Relaxed structures: Imma BaAg2(011) on P41212 Ti5Si4(100)

6 cells of BaAg2(011) on 2 of Ti5Si4(100), with [11-1] along [001]; the film is strained by −1.1% and −4.5% in the plane and +2.8% along its normal. The learned potential PET-MAD placed the film on the substrate, for up to three pairs of terminations. DFT then relaxed up to 6 Å on each side of the interface, with the rest of the substrate held and the rest of the film rigid, and the same atoms of each slab alone.

The interface (48 Ag, 24 Ba, 64 Si and 80 Ti atoms), relaxed in r2SCAN+rVV10:
216
Lattice="0 12.1437 0 -13.3574 0 0 0 0 38.4" pbc="T T F"
Si -12.158 0.915 7.199
Si -5.479 0.915 7.199
Ti -13.2 7.503 7.192
Ti -6.521 7.503 7.192
Ti -7.851 0.009 7.387
Ti -1.172 0.009 7.387
Si -10.483 11.45 7.495
Si -3.804 11.45 7.495
Ti -10.205 6.334 7.633
Ti -3.526 6.334 7.633
Si -12.643 5.097 7.652
Si -5.964 5.097 7.652
Si -8.883 3.959 8.15
Si -2.205 3.959 8.15
Si -6.832 9.888 8.093
Si -0.153 9.888 8.093
Ti -11.123 9.028 8.324
Ti -4.444 9.028 8.324
Ti -10.017 1.641 8.44
Ti -3.338 1.641 8.44
Si -8.56 8.106 8.525
Si -1.881 8.106 8.525
Ti -13.342 2.584 8.675
Ti -6.664 2.584 8.675
Si -12.077 6.835 9.288
Si -5.399 6.835 9.288
Ti -9.003 10.577 9.387
Ti -2.324 10.577 9.387
Ti -10.992 4.501 9.527
Ti -4.313 4.501 9.527
Ti -12.361 11.732 9.59
Ti -5.683 11.732 9.59
Ti -7.739 5.69 9.656
Ti -1.06 5.69 9.656
Si -8.072 0.762 9.809
Si -1.393 0.762 9.809
Si -11.374 2.081 10.453
Si -4.696 2.081 10.453
Ti -10.033 7.621 10.49
Ti -3.354 7.621 10.49
Ti -13.322 8.732 10.565
Ti -6.643 8.732 10.565
Ti -8.861 3.036 10.684
Ti -2.182 3.036 10.684
Si -13.024 3.801 10.908
Si -6.345 3.801 10.908
Si -10.925 10.032 10.869
Si -4.247 10.032 10.869
Si -9.728 5.302 11.536
Si -3.049 5.302 11.536
Si -7.642 11.185 11.457
Si -0.963 11.185 11.457
Ti -12.215 6.076 11.748
Ti -5.536 6.076 11.748
Ti -9.994 0.383 11.82
Ti -3.316 0.383 11.82
Ti -6.714 1.46 11.854
Ti -0.035 1.46 11.854
Si -8.065 7.026 11.929
Si -1.386 7.026 11.929
Si -11.348 8.341 12.545
Si -4.669 8.341 12.545
Ti -11.051 3.425 12.83
Ti -4.372 3.425 12.83
Ti -7.674 4.59 12.82
Ti -0.996 4.59 12.82
Ti -8.985 9.497 12.865
Ti -2.307 9.497 12.865
Ti -12.362 10.662 12.875
Ti -5.683 10.662 12.875
Si -8.688 2.269 13.15
Si -2.01 2.269 13.15
Si -11.983 0.938 13.799
Si -5.304 0.938 13.799
Ti -13.33 7.554 13.843
Ti -6.652 7.554 13.843
Ti -10.035 6.461 13.88
Ti -3.357 6.461 13.88
Ti -7.822 0 13.991
Ti -1.143 0 13.991
Si -12.406 5.134 14.222
Si -5.728 5.134 14.222
Si -10.321 11.377 14.177
Si -3.642 11.377 14.177
Si -9.085 3.984 14.82
Si -2.399 3.993 14.823
Si -6.997 9.873 14.824
Si -0.312 9.87 14.837
Ti -11.168 9.097 15.018
Ti -4.497 9.103 15.014
Ti -9.976 1.545 15.196
Ti -3.309 1.558 15.198
Ti -6.708 2.66 15.159
Ti -0.029 2.668 15.163
Si -8.658 8.162 15.246
Si -1.976 8.167 15.253
Si -12.04 6.834 15.918
Si -5.349 6.83 15.903
Ti -2.338 10.608 16.142
Ti -12.318 11.776 16.124
Ti -5.649 11.779 16.107
Ti -7.724 5.68 16.227
Ti -8.997 10.595 16.163
Ti -11.019 4.529 16.272
Ti -4.333 4.526 16.265
Ti -1.065 5.703 16.26
Si -7.97 0.782 16.491
Si -1.309 0.803 16.487
Si -11.45 2.076 17.086
Si -4.756 2.072 17.117
Ti -6.694 8.715 17.146
Ti -10.049 7.637 17.231
Ti -3.384 7.66 17.228
Ti -0.017 8.712 17.198
Ti -8.891 3.035 17.325
Ti -2.214 3.057 17.342
Si -4.383 10.091 17.444
Si -6.405 3.808 17.52
Si -11.044 10.041 17.46
Si -13.103 3.821 17.552
Si -0.793 11.144 18.012
Si -7.45 11.159 18.137
Ti -9.95 0.256 18.179
Ti -3.27 0.287 18.256
Si -9.69 5.337 18.314
Si -3.038 5.356 18.323
Ti -12.257 6.086 18.466
Ti -5.592 6.077 18.458
Ti -6.708 1.445 18.641
Ti -0.028 1.465 18.64
Si -7.99 6.983 18.658
Si -1.344 7.045 18.756
Si -4.831 8.495 19.104
Ti -9.133 9.553 19.089
Ti -2.511 9.644 19.098
Si -11.483 8.421 19.198
Ti -11.132 3.447 19.252
Ti -4.493 3.448 19.324
Ti -12.234 10.903 19.51
Ti -7.648 4.361 19.551
Ti -1.012 4.467 19.594
Ti -5.413 10.893 19.623
Si -8.948 2.093 19.729
Si -2.224 2.173 19.797
Ag -6.923 8.544 20.49
Ag -1.456 11.792 20.516
Ag -11.066 0.832 20.674
Ag -6.823 2.35 21.291
Ag -12.107 5.223 21.267
Ag -10.606 9.648 21.462
Ag -5.738 4.793 21.582
Ba -3.661 7.114 21.584
Ba -0.19 8.366 21.58
Ba -9.254 6.549 21.722
Ag -2.939 3.937 21.761
Ag -9.729 3.12 21.883
Ba -8.297 11.719 21.861
Ba -4.046 0.897 22.121
Ba -13.266 2.453 22.18
Ag -12.763 11.382 22.432
Ag -5.454 9.899 22.519
Ag -0.927 5.508 23.001
Ag -6.378 6.206 23.901
Ag -10.957 4.322 23.983
Ag -10.743 10.29 24.096
Ag -1.829 7.913 24.393
Ag -6.227 11.984 24.35
Ag -1.999 2.146 24.458
Ba -7.63 3.031 24.745
Ba -7.708 9.028 25.023
Ag -4.582 8.117 25.092
Ag -0.008 10.127 25.089
Ba -3.056 11.007 25.128
Ba -3.43 4.997 25.159
Ba -12.02 7.163 25.242
Ba -11.979 1.061 25.299
Ag -0.093 4.098 25.309
Ag -8.933 5.967 25.287
Ag -4.579 1.843 25.426
Ag -8.896 12.07 25.354
Ba -6.377 0.157 27.669
Ba -1.925 2.181 27.669
Ba -10.83 4.205 27.669
Ba -6.377 6.229 27.669
Ba -1.925 8.253 27.669
Ba -10.83 10.277 27.669
Ag -9.508 1.183 27.81
Ag -5.055 3.207 27.81
Ag -0.603 5.231 27.81
Ag -9.508 7.255 27.81
Ag -5.055 9.279 27.81
Ag -0.603 11.303 27.81
Ag -12.16 1.123 28.8
Ag -7.708 3.147 28.8
Ag -3.255 5.171 28.8
Ag -12.16 7.195 28.8
Ag -7.708 9.219 28.8
Ag -3.255 11.242 28.8
Ag -4.242 1.359 30.119
Ag -13.147 3.383 30.119
Ag -8.694 5.407 30.119
Ag -4.242 7.431 30.119
Ag -13.147 9.455 30.119
Ag -8.694 11.479 30.119
Ag -6.901 1.31 30.796
Ag -2.448 3.334 30.796
Ag -11.353 5.358 30.796
Ag -6.901 7.382 30.796
Ag -2.448 9.406 30.796
Ag -11.353 11.43 30.796
Ba -1.114 0.286 31.287
Ba -10.019 2.31 31.287
Ba -5.567 4.334 31.287
Ba -1.114 6.358 31.287
Ba -10.019 8.382 31.287
Ba -5.567 10.406 31.287

The strained slab of Imma BaAg2(011) alone (48 Ag and 24 Ba atoms), relaxed in r2SCAN+rVV10:
72
Lattice="0 12.1437 0 -13.3574 0 0 0 0 23.04" pbc="T T F"
Ba -4.032 0.962 6.722
Ba -12.937 2.986 6.722
Ba -8.485 5.01 6.722
Ba -4.032 7.033 6.722
Ba -12.937 9.057 6.722
Ba -8.485 11.081 6.722
Ag -7.156 1.966 7.201
Ag -2.703 3.99 7.201
Ag -11.608 6.014 7.201
Ag -7.156 8.038 7.201
Ag -2.703 10.061 7.201
Ag -11.608 12.085 7.201
Ag -9.81 1.909 7.888
Ag -5.358 3.933 7.888
Ag -0.905 5.957 7.888
Ag -9.81 7.981 7.888
Ag -5.358 10.005 7.888
Ag -0.905 12.028 7.888
Ag -6.34 0.127 9.194
Ag -1.888 2.151 9.194
Ag -10.793 4.175 9.194
Ag -6.34 6.199 9.194
Ag -1.888 8.223 9.194
Ag -10.793 10.247 9.194
Ag -8.993 0.067 10.205
Ag -4.54 2.091 10.205
Ag -0.088 4.115 10.205
Ag -8.993 6.139 10.205
Ag -4.54 8.163 10.205
Ag -0.088 10.187 10.205
Ba -12.12 1.08 10.33
Ba -7.668 3.104 10.33
Ba -3.216 5.128 10.33
Ba -12.12 7.152 10.33
Ba -7.668 9.176 10.33
Ba -3.216 11.2 10.33
Ba -6.383 0.199 12.701
Ba -1.93 2.223 12.701
Ba -10.835 4.247 12.701
Ba -6.383 6.271 12.701
Ba -1.93 8.295 12.701
Ba -10.835 10.319 12.701
Ag -9.513 1.224 12.841
Ag -5.061 3.249 12.841
Ag -0.608 5.272 12.841
Ag -9.513 7.296 12.841
Ag -5.061 9.32 12.841
Ag -0.608 11.344 12.841
Ag -12.166 1.164 13.831
Ag -7.713 3.188 13.831
Ag -3.261 5.212 13.831
Ag -12.166 7.236 13.831
Ag -7.713 9.26 13.831
Ag -3.261 11.284 13.831
Ag -4.248 1.401 15.15
Ag -13.153 3.425 15.15
Ag -8.7 5.449 15.15
Ag -4.248 7.473 15.15
Ag -13.153 9.497 15.15
Ag -8.7 11.521 15.15
Ag -6.906 1.352 15.827
Ag -2.454 3.376 15.827
Ag -11.359 5.4 15.827
Ag -6.906 7.423 15.827
Ag -2.454 9.448 15.827
Ag -11.359 11.472 15.827
Ba -1.12 0.327 16.318
Ba -10.025 2.351 16.318
Ba -5.572 4.375 16.318
Ba -1.12 6.399 16.318
Ba -10.025 8.423 16.318
Ba -5.572 10.447 16.318

The interface (48 Ag, 24 Ba, 64 Si and 80 Ti atoms), relaxed in r2SCAN+rVV10:
216
Lattice="0 12.1437 0 -13.3574 0 0 0 0 38.4" pbc="T T F"
Si -11.1 8.239 7.118
Si -4.422 8.239 7.118
Ti -12.331 10.453 7.41
Ti -5.652 10.453 7.41
Ti -7.955 4.956 7.462
Ti -1.276 4.956 7.462
Si -8.479 2.488 7.721
Si -1.801 2.488 7.721
Ti -8.951 9.477 7.732
Ti -2.273 9.477 7.732
Ti -10.88 3.52 7.832
Ti -4.201 3.52 7.832
Si -12.059 0.906 8.213
Si -5.381 0.906 8.213
Ti -13.255 7.576 8.319
Ti -6.576 7.576 8.319
Ti -7.791 0.028 8.503
Ti -1.112 0.028 8.503
Ti -10.123 6.403 8.694
Ti -3.444 6.403 8.694
Si -10.326 11.422 8.664
Si -3.647 11.422 8.664
Si -12.569 5.107 8.815
Si -5.891 5.107 8.815
Si -6.947 9.899 9.408
Si -0.268 9.899 9.408
Si -9.01 4.016 9.484
Si -2.332 4.016 9.484
Ti -11.142 9.111 9.635
Ti -4.463 9.111 9.635
Ti -9.984 1.607 9.689
Ti -3.305 1.607 9.689
Ti -13.339 2.635 9.757
Ti -6.661 2.635 9.757
Si -8.572 8.125 9.847
Si -1.893 8.125 9.847
Si -12.056 6.857 10.458
Si -5.378 6.857 10.458
Ti -9.018 10.59 10.692
Ti -2.34 10.59 10.692
Ti -12.308 11.768 10.705
Ti -5.629 11.768 10.705
Ti -11.048 4.519 10.782
Ti -4.37 4.519 10.782
Ti -7.711 5.693 10.843
Ti -1.033 5.693 10.843
Si -8.017 0.772 11.02
Si -1.338 0.772 11.02
Si -11.376 2.09 11.684
Si -4.697 2.09 11.684
Ti -10.05 7.629 11.746
Ti -3.371 7.629 11.746
Ti -13.321 8.735 11.801
Ti -6.642 8.735 11.801
Ti -8.862 3.03 11.918
Ti -2.184 3.03 11.918
Si -13.05 3.797 12.105
Si -6.372 3.797 12.105
Si -10.95 10.062 12.121
Si -4.271 10.062 12.121
Si -7.63 11.206 12.707
Si -0.951 11.206 12.707
Si -9.715 5.305 12.751
Si -3.037 5.305 12.751
Ti -12.214 6.072 12.938
Ti -5.535 6.072 12.938
Ti -10.001 0.39 13.048
Ti -3.322 0.39 13.048
Ti -6.706 1.482 13.085
Ti -0.027 1.482 13.085
Si -8.053 7.01 13.13
Si -1.374 7.01 13.13
Si -11.348 8.341 13.778
Si -4.669 8.341 13.778
Ti -11.051 3.425 14.064
Ti -4.372 3.425 14.064
Ti -7.674 4.59 14.053
Ti -0.996 4.59 14.053
Ti -8.985 9.497 14.098
Ti -2.307 9.497 14.098
Ti -12.362 10.662 14.108
Ti -5.683 10.662 14.108
Si -8.688 2.269 14.383
Si -2.01 2.269 14.383
Si -11.968 0.956 15.005
Si -5.265 0.968 14.98
Ti -10.045 6.447 15.128
Ti -3.364 6.449 15.131
Ti -13.33 7.528 15.109
Ti -6.643 7.522 15.104
Ti -1.135 0.01 15.202
Ti -7.807 12.142 15.189
Si -10.306 11.376 15.403
Si -3.635 11.383 15.367
Si -12.402 5.114 15.485
Si -5.713 5.112 15.473
Si -9.098 3.982 16.045
Si -7.008 9.859 16.022
Si -0.345 9.873 16.021
Si -2.383 3.963 16.088
Ti -4.494 9.1 16.248
Ti -11.173 9.116 16.268
Ti -9.994 1.559 16.424
Ti -6.695 2.644 16.362
Ti -13.342 2.667 16.415
Ti -3.308 1.545 16.481
Si -1.998 8.143 16.528
Si -8.673 8.157 16.495
Si -11.949 6.821 17.125
Si -5.266 6.816 17.131
Ti -5.606 11.786 17.217
Ti -2.401 10.598 17.347
Ti -12.292 11.75 17.296
Ti -7.69 5.71 17.384
Ti -9.006 10.589 17.397
Ti -11.03 4.489 17.525
Ti -4.329 4.493 17.514
Ti -0.965 5.633 17.486
Si -7.945 0.739 17.636
Si -1.261 0.773 17.697
Ti -0.007 8.668 18.222
Ti -6.69 8.626 18.266
Si -11.428 2.048 18.4
Si -4.827 2.049 18.415
Ti -8.87 2.972 18.544
Ti -10.023 7.693 18.54
Ti -3.389 7.718 18.599
Ti -2.196 2.951 18.684
Si -6.44 3.797 18.757
Si -4.522 10.049 18.775
Si -11.05 10.067 18.817
Si -13.092 3.788 18.985
Si -0.868 11.145 19.226
Ti -3.303 0.22 19.279
Si -7.157 11.074 19.252
Ti -9.816 0.323 19.358
Si -9.531 5.335 19.36
Si -2.937 5.312 19.482
Ti -5.518 6.039 19.575
Ti -12.16 6.208 19.599
Ti -6.952 1.45 19.785
Si -1.156 7.055 19.845
Ti -13.326 1.291 19.858
Si -7.875 7.053 19.926
Ag -7.622 4.324 20.925
Ag -5.433 11.896 21.286
Ag -2.139 1.321 21.403
Ag -10.226 6.819 21.463
Ba -12.793 9.821 21.546
Ba -10.703 3.367 21.575
Ba -8.913 9.863 21.609
Ba -4.753 2.963 21.834
Ba -5.402 8.75 21.82
Ag -10.861 0.284 21.922
Ba -1.029 4.4 21.902
Ag -3.885 6.017 21.855
Ag -2.097 8.188 21.922
Ag -2.884 10.887 21.988
Ag -8.137 0.958 22.148
Ag -12.716 6.883 22.624
Ag -7.842 6.371 22.745
Ag -13.239 1.136 22.886
Ag -7.465 3.151 23.681
Ag -2.616 0.87 24.077
Ag -2.785 6.821 24.241
Ag -11.719 4.852 24.328
Ag -11.571 11.055 24.301
Ag -7.328 8.64 24.404
Ba -5.882 11.874 24.794
Ba -10.441 7.802 25.106
Ba -1.518 9.797 25.108
Ba -10.276 1.76 25.192
Ag -9.004 4.895 25.177
Ba -5.757 5.656 25.155
Ag -4.568 2.611 25.343
Ag -0.22 6.762 25.314
Ag -8.971 10.773 25.325
Ba -1.439 3.687 25.439
Ag -4.639 8.738 25.388
Ag -0.152 0.6 25.515
Ba -2.733 0.864 27.722
Ba -7.185 2.888 27.722
Ba -11.638 4.912 27.722
Ba -2.733 6.936 27.722
Ba -7.185 8.96 27.722
Ba -11.638 10.984 27.722
Ag -12.96 1.89 27.863
Ag -4.055 3.914 27.863
Ag -8.507 5.938 27.863
Ag -12.96 7.962 27.863
Ag -4.055 9.986 27.863
Ag -8.507 12.01 27.863
Ag -10.307 1.83 28.852
Ag -1.402 3.853 28.852
Ag -5.855 5.878 28.852
Ag -10.307 7.901 28.852
Ag -1.402 9.925 28.852
Ag -5.855 11.949 28.852
Ag -0.416 0.042 30.171
Ag -4.868 2.066 30.171
Ag -9.321 4.09 30.171
Ag -0.416 6.114 30.171
Ag -4.868 8.138 30.171
Ag -9.321 10.162 30.171
Ag -2.209 2.017 30.848
Ag -6.662 4.041 30.848
Ag -11.114 6.065 30.848
Ag -2.209 8.089 30.848
Ag -6.662 10.113 30.848
Ag -11.114 12.137 30.848
Ba -7.996 0.993 31.339
Ba -12.448 3.017 31.339
Ba -3.543 5.041 31.339
Ba -7.996 7.065 31.339
Ba -12.448 9.089 31.339
Ba -3.543 11.113 31.339
